Relaxed crystal structures

LaScN2 (R-3m), relaxed in r2SCAN:
{"group": "R-3m", "cell": {"a": 3.454, "c": 17.184}, "sites": [["La", "3a", 0, 0, 0], ["Sc", "3b", 0, 0, 0.5], ["N", "6c", 0, 0, 0.2399]]}

CsSc16N16 (P-42m), relaxed in r2SCAN:
{"group": "P-42m", "cell": {"a": 4.472, "c": 22.187}, "sites": [["Cs", "1a", 0, 0, 0], ["N", "4n", 0.2481, 0.2481, 0.1433], ["Sc", "4n", 0.2499, 0.2499, 0.2475], ["N", "4n", 0.2497, 0.2497, 0.3469], ["Sc", "4n", 0.25, 0.25, 0.4496], ["N", "4n", 0.2501, 0.2501, 0.551], ["Sc", "4n", 0.25, 0.25, 0.6513], ["N", "4n", 0.2508, 0.2508, 0.7552], ["Sc", "4n", 0.2513, 0.2513, 0.8512]]}

NaSc9N9 (P4/mmm), relaxed in r2SCAN:
{"group": "P4/mmm", "cell": {"a": 3.174, "c": 23.135}, "sites": [["Na", "1a", 0, 0, 0], ["N", "2g", 0, 0, 0.1109], ["Sc", "2h", 0.5, 0.5, 0.1141], ["Sc", "2g", 0, 0, 0.2091], ["N", "2h", 0.5, 0.5, 0.2072], ["N", "2g", 0, 0, 0.305], ["Sc", "2h", 0.5, 0.5, 0.3063], ["Sc", "2g", 0, 0, 0.4032], ["N", "2h", 0.5, 0.5, 0.4025], ["N", "1b", 0, 0, 0.5], ["Sc", "1d", 0.5, 0.5, 0.5]]}

CsSc16N16 (I-42m), relaxed in r2SCAN:
{"group": "I-42m", "cell": {"a": 4.486, "c": 90.136}, "sites": [["Cs", "4e", 0, 0, 0.2239], ["N", "8i", 0.2485, 0.2485, 0.1875], ["Sc", "8i", 0.2499, 0.2499, 0.162], ["N", "8i", 0.2498, 0.2498, 0.1376], ["Sc", "8i", 0.25, 0.25, 0.1122], ["N", "8i", 0.2499, 0.2499, 0.0875], ["Sc", "8i", 0.25, 0.25, 0.0623], ["N", "8i", 0.25, 0.25, 0.0375], ["Sc", "8i", 0.25, 0.25, 0.0125], ["N", "8i", 0.25, 0.25, 0.9875], ["Sc", "8i", 0.25, 0.25, 0.9626], ["N", "8i", 0.25, 0.25, 0.9375], ["Sc", "8i", 0.25, 0.25, 0.9127], ["N", "8i", 0.2501, 0.2501, 0.8874], ["Sc", "8i", 0.25, 0.25, 0.8629], ["N", "8i", 0.2506, 0.2506, 0.8373], ["Sc", "8i", 0.2511, 0.2511, 0.8137]]}

CsSc16N16 (I4/mmm), relaxed in r2SCAN:
{"group": "I4/mmm", "cell": {"a": 3.182, "c": 80.792}, "sites": [["Cs", "2a", 0, 0, 0], ["N", "4e", 0, 0, 0.0412], ["Sc", "4e", 0, 0, 0.0695], ["N", "4e", 0, 0, 0.0967], ["Sc", "4e", 0, 0, 0.1251], ["N", "4e", 0, 0, 0.1525], ["Sc", "4e", 0, 0, 0.1806], ["N", "4e", 0, 0, 0.2082], ["Sc", "4e", 0, 0, 0.2361], ["N", "4e", 0, 0, 0.2639], ["Sc", "4e", 0, 0, 0.2917], ["N", "4e", 0, 0, 0.3196], ["Sc", "4e", 0, 0, 0.3472], ["N", "4e", 0, 0, 0.3754], ["Sc", "4e", 0, 0, 0.4027], ["N", "4e", 0, 0, 0.4312], ["Sc", "4e", 0, 0, 0.4576]]}

CsSc16N16 (Cmmm), relaxed in r2SCAN:
{"group": "Cmmm", "cell": {"a": 4.473, "b": 45.098, "c": 4.474}, "sites": [["Cs", "2a", 0, 0, 0], ["N", "4i", 0, 0.0743, 0], ["Sc", "4i", 0, 0.1257, 0], ["N", "4i", 0, 0.1747, 0], ["Sc", "4i", 0, 0.2252, 0], ["N", "4i", 0, 0.2751, 0], ["Sc", "4i", 0, 0.3245, 0], ["N", "4i", 0, 0.3755, 0], ["Sc", "4i", 0, 0.4229, 0], ["Sc", "4j", 0, 0.077, 0.5], ["N", "4j", 0, 0.1245, 0.5], ["Sc", "4j", 0, 0.1755, 0.5], ["N", "4j", 0, 0.2249, 0.5], ["Sc", "4j", 0, 0.2748, 0.5], ["N", "4j", 0, 0.3252, 0.5], ["Sc", "4j", 0, 0.3744, 0.5], ["N", "4j", 0, 0.4246, 0.5]]}
